Relaxed structures: Ti2IrAl3

One point defect at a time was put into Ti2IrAl3: Ti vacancy; Ir-on-Ti antisite. The perfect cell has 36 atoms. Its lattice was held, and the atoms relaxed.

Ti2IrAl3 (P63/mmc), spin-polarized, relaxed in SOGGA (VASP):
{"group": "P6_3/mmc", "cell": {"a": 5.089, "c": 8.113}, "sites": [["Al", "6h", 0.1691, 0.3382, 0.25], ["Ir", "2a", 0, 0, 0], ["Ti", "4f", "1/3", "2/3", 0.563]]}

Ti2IrAl3 (P63/mmc), spin-polarized, relaxed in r2SCAN+D3(BJ)-ATM (our DFT code):
{"group": "P6_3/mmc", "cell": {"a": 5.125, "c": 8.093}, "sites": [["Al", "6h", 0.1687, 0.3374, 0.25], ["Ir", "2a", 0, 0, 0], ["Ti", "4f", "1/3", "2/3", 0.5649]]}

A neutral Ti vacancy in Ti2IrAl3 (P63/mmc), 36-atom cell, spin-polarized, relaxed in r2SCAN (our DFT code):
{"group": "P31m", "cell": {"a": 8.908, "c": 8.114}, "sites": [["Al", "3c", 0, 0.4969, 0.2574], ["Al", "3c", 0, 0.8339, 0.7602], ["Al", "6d", 0.1668, 0.3361, 0.2446], ["Al", "6d", 0.1683, 0.6661, 0.7444], ["Ir", "3c", 0, 0.6537, 0.9987], ["Ir", "3c", 0, 0.6754, 0.4984], ["Ti", "1a", 0, 0, 0.4509], ["Ti", "2b", "1/3", "2/3", 0.0684], ["Ti", "2b", "1/3", "2/3", 0.4342], ["Ti", "3c", 0, 0.3271, 0.5639], ["Ti", "3c", 0, 0.3343, 0.9371]]}

A neutral Ti vacancy in Ti2IrAl3 (P63/mmc), 36-atom cell, spin-polarized, relaxed in PBEsol (our DFT code):
{"group": "P31m", "cell": {"a": 8.834, "c": 8.111}, "sites": [["Al", "3c", 0, 0.4965, 0.2646], ["Al", "3c", 0, 0.8346, 0.7669], ["Al", "6d", 0.1671, 0.3376, 0.2411], ["Al", "6d", 0.1694, 0.6681, 0.7402], ["Ir", "3c", 0, 0.6429, 0.9977], ["Ir", "3c", 0, 0.6834, 0.498], ["Ti", "1a", 0, 0, 0.4557], ["Ti", "2b", "1/3", "2/3", 0.069], ["Ti", "2b", "1/3", "2/3", 0.4346], ["Ti", "3c", 0, 0.3257, 0.5645], ["Ti", "3c", 0, 0.3374, 0.9369]]}

A neutral Ti vacancy in Ti2IrAl3 (P63/mmc), 36-atom cell, spin-polarized, relaxed in SOGGA (VASP) (doubtful):
{"group": "P31m", "cell": {"a": 8.815, "c": 8.113}, "sites": [["Al", "3c", 0, 0.4962, 0.2595], ["Al", "3c", 0, 0.8346, 0.7616], ["Al", "6d", 0.167, 0.3369, 0.2437], ["Al", "6d", 0.1692, 0.6672, 0.7432], ["Ir", "3c", 0, 0.6494, 0.9983], ["Ir", "3c", 0, 0.6769, 0.4983], ["Ti", "1a", 0, 0, 0.4559], ["Ti", "2b", "1/3", "2/3", 0.0655], ["Ti", "2b", "1/3", "2/3", 0.4366], ["Ti", "3c", 0, 0.3268, 0.5621], ["Ti", "3c", 0, 0.3339, 0.9385]]}

A neutral Ti vacancy in Ti2IrAl3 (P63/mmc), 36-atom cell, spin-polarized, relaxed in r2SCAN+D3(BJ)-ATM (our DFT code):
{"group": "P31m", "cell": {"a": 8.876, "c": 8.093}, "sites": [["Al", "3c", 0, 0.1659, 0.2403], ["Al", "3c", 0, 0.5033, 0.7431], ["Al", "6d", 0.1666, 0.8306, 0.7552], ["Al", "6d", 0.1684, 0.5024, 0.2553], ["Ir", "3c", 0, 0.3252, 0.5015], ["Ir", "3c", 0, 0.3457, 0.0013], ["Ti", "1a", 0, 0, 0.5501], ["Ti", "2b", "1/3", "2/3", 0.5656], ["Ti", "2b", "1/3", "2/3", 0.9316], ["Ti", "3c", 0, 0.6663, 0.0628], ["Ti", "3c", 0, 0.6727, 0.4362]]}

A neutral Ir-on-Ti antisite in Ti2IrAl3 (P63/mmc), 36-atom cell, spin-polarized, relaxed in r2SCAN (our DFT code):
{"group": "P31m", "cell": {"a": 8.908, "c": 8.114}, "sites": [["Al", "3c", 0, 0.4966, 0.2477], ["Al", "3c", 0, 0.8356, 0.7486], ["Al", "6d", 0.1649, 0.3331, 0.2494], ["Al", "6d", 0.1688, 0.6673, 0.7497], ["Ir", "1a", 0, 0, 0.0989], ["Ir", "3c", 0, 0.6636, 0.4978], ["Ir", "3c", 0, 0.6662, 0.999], ["Ti", "1a", 0, 0, 0.421], ["Ti", "2b", "1/3", "2/3", 0.0624], ["Ti", "2b", "1/3", "2/3", 0.4394], ["Ti", "3c", 0, 0.3252, 0.9395], ["Ti", "3c", 0, 0.3311, 0.5614]]}

A neutral Ir-on-Ti antisite in Ti2IrAl3 (P63/mmc), 36-atom cell, spin-polarized, relaxed in PBEsol (our DFT code):
{"group": "P31m", "cell": {"a": 8.834, "c": 8.111}, "sites": [["Al", "3c", 0, 0.4959, 0.2457], ["Al", "3c", 0, 0.8358, 0.7456], ["Al", "6d", 0.1647, 0.3334, 0.2509], ["Al", "6d", 0.1699, 0.6685, 0.7512], ["Ir", "1a", 0, 0, 0.0953], ["Ir", "3c", 0, 0.6597, 0.4978], ["Ir", "3c", 0, 0.6675, 0.9997], ["Ti", "1a", 0, 0, 0.4213], ["Ti", "2b", "1/3", "2/3", 0.0606], ["Ti", "2b", "1/3", "2/3", 0.4397], ["Ti", "3c", 0, 0.3206, 0.9399], ["Ti", "3c", 0, 0.3307, 0.5614]]}

A neutral Ir-on-Ti antisite in Ti2IrAl3 (P63/mmc), 36-atom cell, spin-polarized, relaxed in SOGGA (VASP):
{"group": "P31m", "cell": {"a": 8.815, "c": 8.113}, "sites": [["Al", "3c", 0, 0.4959, 0.2463], ["Al", "3c", 0, 0.8358, 0.7465], ["Al", "6d", 0.1646, 0.3331, 0.2505], ["Al", "6d", 0.1697, 0.6682, 0.751], ["Ir", "1a", 0, 0, 0.0924], ["Ir", "3c", 0, 0.6605, 0.4978], ["Ir", "3c", 0, 0.667, 0.9997], ["Ti", "1a", 0, 0, 0.4232], ["Ti", "2b", "1/3", "2/3", 0.06], ["Ti", "2b", "1/3", "2/3", 0.4403], ["Ti", "3c", 0, 0.321, 0.9404], ["Ti", "3c", 0, 0.3304, 0.5609]]}

A neutral Ir-on-Ti antisite in Ti2IrAl3 (P63/mmc), 36-atom cell, spin-polarized, relaxed in r2SCAN+D3(BJ)-ATM (our DFT code):
{"group": "P31m", "cell": {"a": 8.876, "c": 8.093}, "sites": [["Al", "3c", 0, 0.1643, 0.2512], ["Al", "3c", 0, 0.5036, 0.7522], ["Al", "6d", 0.1648, 0.8317, 0.7506], ["Al", "6d", 0.169, 0.5016, 0.2503], ["Ir", "1a", 0, 0, 0.9026], ["Ir", "3c", 0, 0.3341, 0.0009], ["Ir", "3c", 0, 0.3365, 0.5022], ["Ti", "1a", 0, 0, 0.5787], ["Ti", "2b", "1/3", "2/3", 0.5605], ["Ti", "2b", "1/3", "2/3", 0.9378], ["Ti", "3c", 0, 0.669, 0.4385], ["Ti", "3c", 0, 0.6749, 0.0605]]}
